Relaxed surfaces of MgB7 (Imma)

Miller indices refer to the conventional cell with roughly a = 6.0 Å, b = 10.5 Å, c = 8.1 Å. A slab's termination, or an adsorbate's site, needn't be the most stable one. Unless it was free, the lattice is the bulk crystal's, which may come from another functional.

A (132) slab (140 B and 20 Mg atoms), relaxed in r2SCAN+rVV10 with the first 63 atoms held:
160
Lattice="7.2383 0 0 0.373 14.3935 0 0 0 26.324" pbc="T T F"
B 7.256 8.651 10.949
B 7.232 10.467 10.942
B 2.228 3.855 11.024
B 2.271 5.67 10.953
B 5.88 0.146 11.074
Mg 5.03 9.628 11.195
B 3.807 4.716 11.315
B 0.221 1.008 11.365
B 2.828 8.789 11.448
B 2.804 10.605 11.441
B 0.551 13.587 11.436
B 0.849 4.88 11.7
B 4.22 11.493 11.933
B 2.846 0.09 11.981
B 4.213 7.806 12.025
B 1.289 8.121 12.069
B 1.228 11.053 12.139
B 3.438 6.257 12.215
B 4.624 0.179 12.285
Mg 5.973 3.113 12.349
B 3.286 3.331 12.35
B 1.612 6.394 12.45
Mg 6.255 12.059 12.4
Mg 6.163 6.612 12.451
B 0.274 9.547 12.515
B 1.46 3.468 12.585
B 3.609 1.604 12.731
B 4.043 13.066 12.66
B 0.685 1.92 12.775
B 2.052 9.635 12.819
B 1.051 12.626 12.866
B 4.048 4.845 13.1
B 2.07 0.936 13.352
B 4.677 8.718 13.435
B 4.72 10.532 13.363
B 2.467 13.513 13.359
B 1.091 5.009 13.485
Mg 7.106 0.097 13.605
B 6.256 9.579 13.725
B 2.627 4.056 13.847
B 2.67 5.87 13.775
B 4.88 1.075 13.851
B 5.277 13.652 13.858
B 3.298 9.743 14.11
B 6.296 1.962 14.343
B 5.295 4.953 14.391
B 6.662 12.668 14.435
B 3.304 1.522 14.55
B 3.738 12.984 14.479
B 5.887 11.12 14.625
B 7.073 5.041 14.695
Mg 1.092 2.529 14.81
Mg 1.184 7.976 14.759
B 5.735 8.194 14.76
B 2.35 0.016 14.925
B 4.061 11.257 14.86
Mg 1.373 11.475 14.861
B 3.909 8.331 14.995
B 6.119 3.535 15.071
B 6.058 6.467 15.141
B 4.128 0.104 15.229
B 3.134 6.782 15.185
B 3.127 3.095 15.277
Mg 1.262 2.317 7.295
B 6.149 10.861 7.332
B 5.709 4.635 7.438
B 7.338 4.659 7.533
B 4.475 11.098 7.623
B 6.733 12.3 7.601
B 6.058 7.941 7.675
B 3.996 12.715 7.671
Mg 1.292 7.812 7.757
B 6.331 6.193 7.9
B 4.232 8.114 7.855
Mg 2.047 11.318 7.948
B 3.058 14 7.933
B 6.411 3.202 8.039
Mg 2.388 4.783 8
B 3.407 6.707 7.976
B 3.375 1.153 8.114
B 6.831 9.464 8.19
B 4.647 14.103 8.278
B 3.272 2.703 8.378
B 4.702 5.55 8.424
B 7.017 0.963 8.534
B 4.738 3.687 8.54
B 3.849 9.716 8.589
B 7.359 13.505 8.552
B 1.64 14.35 8.848
B 5.48 10.531 8.945
B 5.345 8.782 9.003
B 0.403 3.878 9.133
B 0.365 5.68 9.055
B 5.655 0.082 9.226
B 1.794 6.564 9.52
B 1.811 2.959 9.571
B 0.781 9.613 9.56
B 6.015 6.166 9.717
B 0.963 1.449 9.809
B 6.035 3.238 9.761
B 2.579 9.724 9.861
B 1.191 12.897 9.914
Mg 3.82 7.155 10.027
B 6.378 1.54 10.086
B 5.02 4.675 10.096
B 1.604 8.197 10.244
Mg 3.888 12.712 10.15
B 6.625 13.028 10.152
B 1.526 11.131 10.326
Mg 3.689 1.819 10.412
B 6.8 4.763 10.43
B 5.855 7.754 10.421
B 5.884 11.462 10.35
B 1.572 0.011 10.664
B 6.453 9.7 15.45
B 4.542 3.993 15.743
B 6.801 0.961 15.777
B 4.521 5.821 15.772
B 3.547 9.86 15.864
B 7.111 13.568 15.87
Mg 2.303 4.977 15.965
B 1.077 0.022 16.14
B 5.078 10.701 16.205
B 7.33 4.122 16.26
B 7.305 5.948 16.29
B 5.057 8.922 16.281
B 5.346 0.2 16.478
B 0.483 9.808 16.575
B 5.795 3.437 16.82
B 1.444 3.112 16.933
B 1.469 6.812 16.936
B 2.226 9.903 16.914
B 0.708 1.578 17.05
B 5.74 6.387 16.984
B 6.107 1.751 17.227
B 0.896 12.989 17.221
B 4.834 4.86 17.323
B 1.298 8.469 17.376
B 1.2 11.281 17.379
B 6.269 13.146 17.437
Mg 3.712 2.331 17.544
B 6.508 4.901 17.575
Mg 3.542 7.407 17.581
B 5.675 7.961 17.636
B 5.509 11.619 17.743
B 1.234 0.127 17.982
B 7.05 8.944 18.013
B 6.977 10.618 17.96
B 0.734 4.658 18.166
B 2.146 5.657 18.187
B 5.568 0.384 18.274
B 2.21 3.995 18.278
B 3.533 4.847 18.321
B 4.008 11.387 18.325
B 7.114 1.044 18.431
Mg 3.83 13.657 18.399
B 7.373 13.86 18.503
B 1.267 9.859 18.629
B 2.649 10.663 18.623
Mg 5.058 9.566 18.996

A (110) slab (56 B and 8 Mg atoms), relaxed in r2SCAN+rVV10 with the first 28 atoms held:
64
Lattice="7.2383 0 0 -2.7135 6.7105 0 0 0 24.233" pbc="T T F"
B 5.845 0.503 10.191
B 1.259 4.468 10.222
B -1.576 5.705 10.178
B 3.884 5.549 10.453
Mg 4.752 3 10.611
B 0.201 3.151 10.768
B 0.183 0.313 10.999
B 2.027 3.078 11.03
B -0.32 4.858 11.043
B 4.43 0.767 11.171
B 2.637 4.696 11.429
B 1.216 5.782 11.476
Mg 2.395 0.826 11.903
B 0.86 2.58 12.33
B -0.562 3.666 12.378
B 0.36 0.885 12.635
B 4.606 1.339 12.807
B 2.396 3.503 12.763
B 0.049 5.284 12.776
B 1.875 5.21 13.038
Mg 4.562 5.361 13.196
B 5.43 2.813 13.353
B 6.182 1.148 13.615
B 3.652 2.656 13.628
B 0.817 3.894 13.584
B -0.726 6.497 13.756
B 2.198 6.686 14.014
B 3.372 0.886 14.061
B 3.286 1.023 7.223
B 1.899 2.045 7.344
B 0.282 6.058 7.572
B 4.851 1.945 7.681
Mg -0.23 3.525 7.764
B 2.194 3.57 7.83
B 4.392 6.446 7.935
B 4.557 3.468 8.136
B 0.683 1.172 8.227
B 6.1 1.02 8.449
B 1.609 5.007 8.365
B -1.258 6.204 8.419
B 3.297 2.365 8.476
B 3.088 5.913 8.825
B 4.664 5.009 8.853
Mg 3.74 0.159 9.309
B 1.436 0.763 9.782
B -0.116 1.669 9.817
B 2.775 1.886 10.089
Mg 1.078 1.547 14.473
B 6.188 2.439 14.962
B 4.646 3.343 14.954
B 5.91 0.655 15.359
B 3.367 2.159 15.396
B 0.449 3.395 15.404
B -1.235 6.022 15.371
B 4.128 0.532 15.614
B 4.777 4.899 15.696
B -0.154 4.816 15.98
Mg 2.304 4.896 15.959
B 4.958 2.021 16.153
B 1.822 2.324 16.245
B 4.457 6.448 16.167
B 0.193 6.33 16.47
B 1.515 0.644 16.644
Mg -0.331 1.946 17.302

A (013) slab (112 B and 16 Mg atoms), relaxed in r2SCAN+rVV10 with the first 50 atoms held:
128
Lattice="5.9542 0 0 2.9771 16.1481 0 0 0 24.6226" pbc="T T F"
B 1.471 7.951 10.378
B 4.484 7.951 10.378
B 2.977 3.222 10.492
B 2.977 10.924 10.555
B 1.471 6.194 10.67
B 4.484 6.194 10.67
B 5.027 13.093 10.717
B 6.881 13.093 10.717
B 5.954 2.504 10.815
B 2.977 5.411 11.059
B 5.954 8.701 11.149
B 4.484 11.42 11.276
B 7.425 11.42 11.276
Mg 2.977 14.915 11.42
B 5.954 10.39 11.586
B 2.05 0.701 11.689
B 3.904 0.701 11.689
B 5.954 5.882 11.689
Mg 1.489 4.044 11.83
Mg 4.466 4.044 11.83
B 2.977 2.205 11.97
B 5.027 7.386 11.97
B 6.881 7.386 11.97
B 5.954 13.845 12.073
Mg 2.977 9.32 12.239
B 4.484 12.815 12.383
B 7.425 12.815 12.383
B 5.954 15.534 12.51
B 5.954 2.676 12.6
B 2.977 5.583 12.844
B 5.027 11.142 12.942
B 6.881 11.142 12.942
B 1.506 1.893 12.989
B 4.448 1.893 12.989
B 2.977 13.311 13.104
B 5.954 4.865 13.167
B 1.506 0.136 13.281
B 4.448 0.136 13.281
B 2.05 7.035 13.329
B 3.904 7.035 13.329
B 5.954 12.593 13.426
B 2.977 15.5 13.671
B 2.977 2.642 13.761
B 1.506 5.361 13.887
B 4.448 5.361 13.887
Mg 5.954 8.856 14.032
B 2.977 4.331 14.198
B 2.05 10.79 14.301
B 3.904 10.79 14.301
B 5.954 15.972 14.301
B 4.657 8.287 7.525
B 7.256 8.293 7.541
B 2.977 13.42 7.494
B 5.954 15.026 7.656
B 5.956 1.566 7.805
B 2.158 6.887 7.836
B 3.813 6.883 7.825
B 5.957 9.255 7.777
B 4.53 14.105 7.845
B 7.378 14.105 7.847
B 2.978 0.548 8.079
B 4.423 12.427 8.119
B 7.484 12.428 8.118
B 0.807 2.911 8.186
B 5.151 2.912 8.186
B 2.984 8.35 8.175
B 5.954 11.581 8.298
B 1.528 1.307 8.565
B 4.428 1.309 8.559
B 2.977 14.808 8.578
Mg 2.984 4.837 8.814
B 5.954 0.28 8.92
Mg 4.387 10.194 8.981
Mg 7.517 10.198 8.99
B 5.044 6.719 9.095
B 6.865 6.724 9.095
B 2.978 12.045 9.082
B 5.954 8.236 9.32
B 3.927 13.533 9.442
B 7.982 13.532 9.442
B 5.955 3.757 9.504
B 1.514 2.732 9.756
B 4.441 2.732 9.757
B 5.955 5.426 9.927
Mg 5.955 15.26 9.936
B 2.975 8.795 10.023
B 5.954 11.647 10.198
B 0.921 1.051 10.287
B 5.029 1.052 10.286
Mg 7.448 14.166 14.51
B 2.066 1.322 14.574
B 3.903 1.345 14.577
Mg 6.459 3.15 14.584
B 2.976 12.276 14.569
Mg 4.426 14.155 14.581
B 2.968 7.772 14.715
B 1.521 6.709 15.063
B 4.415 6.711 15.053
B 2.956 9.447 15.131
B 5.957 12.724 15.216
B 2.972 15.807 15.5
B 2.058 5.064 15.62
B 3.867 5.061 15.599
B 4.492 11.948 15.605
B 7.427 11.928 15.595
B 5.936 7.256 15.798
B 5.037 1.139 15.944
B 5.946 15.072 15.87
B 0.91 1.104 15.961
B 4.455 10.132 15.953
B 7.411 10.14 15.968
B 2.972 6.528 16.087
B 5.932 9.227 16.228
B 2.993 12.778 16.346
B 5.105 4.157 16.429
B 5.974 5.69 16.388
B 7.547 15.525 16.547
B 0.795 4.173 16.573
B 4.36 15.529 16.568
B 5.893 2.684 16.653
B 2.983 14.549 16.81
Mg 2.98 1.066 16.979
B 2.947 9.885 16.956
B 3.69 11.354 16.966
B 8.006 11.412 17.186
Mg 1.6 8.033 17.308
Mg 4.322 8.019 17.329
Mg 6.783 13.446 17.414

A (013) slab (112 B and 16 Mg atoms), relaxed in r2SCAN+rVV10 with the first 50 atoms held:
128
Lattice="5.9542 0 0 2.9771 16.1481 0 0 0 24.6226" pbc="T T F"
B 1.471 7.951 10.378
B 4.484 7.951 10.378
B 2.977 3.222 10.492
B 2.977 10.924 10.555
B 1.471 6.194 10.67
B 4.484 6.194 10.67
B 5.027 13.093 10.717
B 6.881 13.093 10.717
B 5.954 2.504 10.815
B 2.977 5.411 11.059
B 5.954 8.701 11.149
B 4.484 11.42 11.276
B 7.425 11.42 11.276
Mg 2.977 14.915 11.42
B 5.954 10.39 11.586
B 2.05 0.701 11.689
B 3.904 0.701 11.689
B 5.954 5.882 11.689
Mg 1.489 4.044 11.83
Mg 4.466 4.044 11.83
B 2.977 2.205 11.97
B 5.027 7.386 11.97
B 6.881 7.386 11.97
B 5.954 13.845 12.073
Mg 2.977 9.32 12.239
B 4.484 12.815 12.383
B 7.425 12.815 12.383
B 5.954 15.534 12.51
B 5.954 2.676 12.6
B 2.977 5.583 12.844
B 5.027 11.142 12.942
B 6.881 11.142 12.942
B 1.506 1.893 12.989
B 4.448 1.893 12.989
B 2.977 13.311 13.104
B 5.954 4.865 13.167
B 1.506 0.136 13.281
B 4.448 0.136 13.281
B 2.05 7.035 13.329
B 3.904 7.035 13.329
B 5.954 12.593 13.426
B 2.977 15.5 13.671
B 2.977 2.642 13.761
B 1.506 5.361 13.887
B 4.448 5.361 13.887
Mg 5.954 8.856 14.032
B 2.977 4.331 14.198
B 2.05 10.79 14.301
B 3.904 10.79 14.301
B 5.954 15.972 14.301
B 4.632 8.278 7.384
B 7.487 8.578 7.487
B 2.968 13.406 7.505
B 6.008 9.106 7.697
B 5.942 15.052 7.655
B 5.915 1.575 7.805
B 3.881 6.876 7.803
B 7.375 14.13 7.845
B 4.523 14.126 7.852
B 2.254 6.894 8.029
B 2.962 0.559 8.079
B 3.045 8.405 8.064
B 4.395 12.454 8.1
B 7.485 12.456 8.112
B 0.771 2.9 8.215
B 5.11 2.936 8.162
B 5.943 11.722 8.339
B 1.505 1.324 8.544
B 4.408 1.307 8.581
B 2.971 14.818 8.587
Mg 3.352 4.793 8.806
B 5.942 0.289 8.921
Mg 4.374 10.192 8.862
B 5.055 6.73 9.104
B 6.862 6.713 9.106
Mg 7.434 10.233 9.083
B 2.97 12.054 9.076
B 5.961 8.22 9.332
B 3.923 13.546 9.446
B 7.976 13.551 9.445
B 5.951 3.759 9.512
B 1.512 2.74 9.755
B 4.444 2.717 9.773
B 5.961 5.428 9.933
Mg 5.969 15.273 9.935
B 2.97 8.787 9.989
B 5.937 11.65 10.212
B 5.03 1.047 10.289
B 0.925 1.055 10.282
Mg 7.448 14.167 14.509
B 2.065 1.323 14.573
B 3.903 1.345 14.576
Mg 6.464 3.159 14.582
B 2.978 12.276 14.57
Mg 4.427 14.155 14.575
B 2.967 7.771 14.717
B 1.519 6.708 15.061
B 4.414 6.708 15.055
B 2.955 9.447 15.132
B 5.957 12.728 15.218
B 2.971 15.807 15.499
B 2.058 5.062 15.62
B 3.866 5.06 15.6
B 4.492 11.949 15.606
B 7.428 11.931 15.593
B 5.937 7.255 15.797
B 5.036 1.139 15.943
B 5.945 15.071 15.87
B 0.907 1.108 15.96
B 4.456 10.13 15.956
B 7.408 10.139 15.966
B 2.969 6.527 16.087
B 5.932 9.223 16.229
B 2.992 12.776 16.35
B 5.103 4.155 16.436
B 5.96 5.693 16.393
B 7.546 15.529 16.55
B 0.793 4.176 16.573
B 4.36 15.53 16.564
B 5.896 2.684 16.653
B 2.98 14.552 16.809
Mg 2.979 1.071 16.973
B 2.94 9.889 16.956
B 3.693 11.352 16.969
B 8.009 11.415 17.179
Mg 1.594 8.026 17.312
Mg 4.323 8.022 17.325
Mg 6.782 13.451 17.412

A (013) slab (112 B and 16 Mg atoms), relaxed in r2SCAN+rVV10 with the first 49 atoms held:
128
Lattice="5.9542 0 0 2.9771 16.1481 0 0 0 24.767" pbc="T T F"
B 4.484 12.815 10.466
B 7.425 12.815 10.466
B 5.954 15.534 10.592
B 5.954 2.676 10.683
B 2.977 5.583 10.927
B 5.027 11.142 11.025
B 6.881 11.142 11.025
B 1.506 1.893 11.072
B 4.448 1.893 11.072
B 5.954 4.865 11.249
B 2.977 13.311 11.186
B 1.506 0.136 11.364
B 4.448 0.136 11.364
B 2.05 7.035 11.411
B 3.904 7.035 11.411
B 5.954 12.593 11.509
B 2.977 2.642 11.844
B 2.977 15.5 11.753
B 1.506 5.361 11.97
B 4.448 5.361 11.97
Mg 5.954 8.856 12.114
B 2.977 4.331 12.281
B 2.05 10.79 12.383
B 3.904 10.79 12.383
B 5.954 15.972 12.384
Mg 4.466 14.133 12.524
Mg 7.443 14.133 12.524
B 2.05 1.328 12.664
B 3.904 1.328 12.664
B 2.977 12.294 12.664
B 2.977 7.786 12.767
Mg 5.954 3.261 12.934
B 1.506 6.756 13.078
B 4.448 6.756 13.078
B 2.977 9.475 13.204
B 5.954 12.766 13.295
B 2.977 15.673 13.539
B 2.05 5.083 13.636
B 3.904 5.083 13.636
B 4.448 11.982 13.684
B 7.461 11.982 13.684
B 5.954 7.252 13.798
B 5.954 14.954 13.861
B 0.927 0.976 14.023
B 5.027 0.976 14.023
B 4.448 10.225 13.976
B 7.461 10.225 13.976
B 2.977 6.534 14.121
B 5.954 9.441 14.365
Mg 4.709 10.062 7.141
Mg 7.402 10.167 7.121
Mg 2.979 1.078 7.448
B 5.638 6.773 7.457
B 6.179 8.297 7.493
B 5.966 3.7 7.753
B 3.777 13.684 7.774
B 1.387 2.657 7.899
B 4.575 2.65 7.905
B 8.233 13.538 7.885
B 5.963 5.33 8.074
B 3.35 12.156 8.08
B 6.009 11.586 8.304
B 0.87 1.03 8.428
B 5.092 1.025 8.433
B 2.978 3.333 8.355
B 4.609 8.001 8.417
B 3.101 8.892 8.363
B 1.625 8.076 8.584
B 4.495 6.241 8.737
B 1.431 6.278 8.744
B 3.017 10.667 8.695
B 5.052 13.044 8.735
B 6.871 13.046 8.743
B 5.958 2.441 8.939
B 2.976 5.415 8.944
B 6.009 8.754 9.272
B 4.549 11.41 9.339
B 7.437 11.4 9.349
Mg 3.014 15.223 9.46
B 5.981 10.392 9.679
B 2.05 0.686 9.77
B 3.909 0.685 9.772
Mg 1.467 4.084 9.802
Mg 4.495 4.086 9.795
B 5.948 5.942 9.799
B 2.979 2.18 10.028
B 6.912 7.438 10.088
B 5.03 7.45 10.076
B 5.95 13.837 10.139
Mg 2.89 9.256 10.635
B 2.977 12.74 14.435
Mg 2.975 2.902 14.463
B 4.474 15.461 14.581
B 7.435 15.461 14.581
B 2.977 14.443 14.832
B 0.919 4.685 14.947
B 5.037 4.684 14.945
B 2.977 9.945 14.974
B 5.954 6.153 15.23
B 3.91 11.435 15.247
B 7.997 11.435 15.248
B 5.955 1.774 15.368
Mg 4.485 8.018 15.37
Mg 7.424 8.018 15.369
B 5.954 3.407 15.723
Mg 5.949 13.347 15.718
B 1.533 0.735 15.762
B 4.423 0.734 15.762
B 2.976 6.251 15.937
B 5.954 9.72 16.132
B 3.876 15.216 16.232
B 8.034 15.216 16.232
B 1.4 5.815 16.333
B 4.551 5.813 16.329
B 5.956 0.476 16.438
B 2.978 1.492 16.351
B 1.537 4.016 16.489
B 4.417 4.014 16.485
B 5.089 11.165 16.556
B 6.819 11.165 16.557
B 2.977 3.161 16.762
B 2.977 9.327 16.832
B 5.955 6.734 16.924
B 2.975 14.034 17.071
B 4.584 9.575 17.232
B 7.324 9.575 17.232
B 5.954 8.424 17.356
Mg 2.976 11.777 17.608

A (132) slab (140 B and 20 Mg atoms), relaxed in r2SCAN+rVV10 with the first 63 atoms held:
160
Lattice="7.2383 0 0 0.373 14.3935 0 0 0 27.2099" pbc="T T F"
B 3.807 4.716 11.315
B 0.221 1.008 11.365
B 2.828 8.789 11.448
B 2.804 10.605 11.441
B 0.551 13.587 11.436
B 0.849 4.88 11.7
B 4.22 11.493 11.933
B 2.846 0.09 11.981
B 4.213 7.806 12.025
B 1.289 8.121 12.069
B 1.228 11.053 12.139
B 3.438 6.257 12.215
B 4.624 0.179 12.285
Mg 5.973 3.113 12.349
B 3.286 3.331 12.35
B 1.612 6.394 12.45
Mg 6.255 12.059 12.4
Mg 6.163 6.612 12.451
B 0.274 9.547 12.515
B 1.46 3.468 12.585
B 3.609 1.604 12.731
B 4.043 13.066 12.66
B 0.685 1.92 12.775
B 2.052 9.635 12.819
B 1.051 12.626 12.866
B 4.048 4.845 13.1
B 2.07 0.936 13.352
B 4.677 8.718 13.435
B 4.72 10.532 13.363
B 2.467 13.513 13.359
B 1.091 5.009 13.485
Mg 7.106 0.097 13.605
B 6.256 9.579 13.725
B 2.627 4.056 13.847
B 2.67 5.87 13.775
B 4.88 1.075 13.851
B 5.277 13.652 13.858
B 3.298 9.743 14.11
B 6.296 1.962 14.343
B 5.295 4.953 14.391
B 6.662 12.668 14.435
B 3.304 1.522 14.55
B 3.738 12.984 14.479
B 5.887 11.12 14.625
B 7.073 5.041 14.695
Mg 1.092 2.529 14.81
Mg 1.184 7.976 14.759
B 5.735 8.194 14.76
B 2.35 0.016 14.925
B 4.061 11.257 14.86
Mg 1.373 11.475 14.861
B 3.909 8.331 14.995
B 6.119 3.535 15.071
B 6.058 6.467 15.141
B 4.128 0.104 15.229
B 3.134 6.782 15.185
B 3.127 3.095 15.277
B 6.497 9.708 15.51
B 6.796 1.001 15.774
B 4.543 3.983 15.769
B 4.519 5.799 15.762
B 7.126 13.58 15.845
B 3.54 9.872 15.895
Mg 1.361 2.131 7.449
B 5.707 4.594 7.487
B 7.327 4.563 7.545
Mg 2.281 4.936 7.503
B 6.329 7.909 7.719
Mg 1.655 8.303 7.804
B 6.375 6.164 7.879
B 3.4 6.672 8.04
B 4.057 8.148 7.952
B 6.42 3.097 8.101
B 6.824 9.418 8.279
B 4.724 5.545 8.445
B 6.905 1.059 8.599
B 4.778 3.701 8.648
B 3.894 9.673 8.655
B 1.25 0.023 8.817
B 5.437 10.449 8.836
B 7.338 13.74 8.789
B 3.241 3.14 8.878
B 0.42 5.633 9.035
B 5.38 8.666 8.952
B 0.381 3.843 9.157
B 5.586 0.155 9.335
B 1.843 6.556 9.436
B 1.856 2.931 9.604
B 0.778 9.628 9.578
Mg 3.745 11.934 9.557
Mg 3.457 0.907 9.686
B 6.069 6.162 9.736
B 0.919 1.453 9.848
B 6.064 3.254 9.839
B 2.563 9.713 9.868
B 1.193 12.892 9.868
B 5.063 4.698 10.149
Mg 3.857 7.105 10.073
B 6.583 13.03 10.13
B 6.361 1.586 10.178
B 1.608 8.18 10.253
B 1.515 11.137 10.306
B 5.889 11.45 10.262
B 6.838 4.757 10.444
B 5.889 7.721 10.436
B 1.555 0 10.676
B 2.282 5.656 10.924
B 7.275 8.645 10.933
B 7.239 10.469 10.916
B 2.272 3.903 11.032
B 5.889 0.159 11.117
Mg 5.028 9.622 11.127
Mg 2.287 4.983 16.026
B 1.087 0.035 16.08
B 5.046 10.71 16.2
B 0.109 4.101 16.294
B 7.277 5.916 16.302
B 5.062 8.939 16.284
B 5.405 0.193 16.535
B 0.501 9.824 16.755
B 1.532 3.116 16.928
B 5.829 3.421 16.911
B 5.712 6.414 16.945
B 1.322 6.817 17.007
B 2.261 9.877 17.025
B 0.988 13.005 17.013
B 0.787 1.524 17.088
Mg 3.472 7.516 17.146
B 6.195 1.676 17.325
Mg 3.613 1.976 17.257
B 4.799 4.873 17.338
B 1.259 11.331 17.325
B 6.429 13.168 17.407
B 1.267 8.449 17.526
B 6.539 4.941 17.603
B 5.53 11.669 17.672
B 5.517 8.065 17.765
B 1.447 0.01 17.86
B 6.967 10.764 18.08
B 4.09 11.406 18.074
B 2.276 4.002 18.185
B 6.95 8.984 18.182
B 5.695 0.241 18.368
B 7.252 0.776 18.435
B 2.07 5.672 18.498
B 2.567 10.934 18.457
Mg 4.016 13.683 18.528
B 3.594 4.922 18.581
B 0.453 5.505 18.727
B 2.656 9.129 18.74
B 0.484 13.426 18.656
B 0.915 11.608 19.086
B 3.968 8.002 19.155
B 3.267 6.526 19.313
B 1.041 8.549 19.316
Mg 5.635 6.437 19.378
B 1.205 6.838 19.399
Mg 5.124 9.86 19.573
B 7.313 10.029 19.674
B 1.678 10.121 19.695
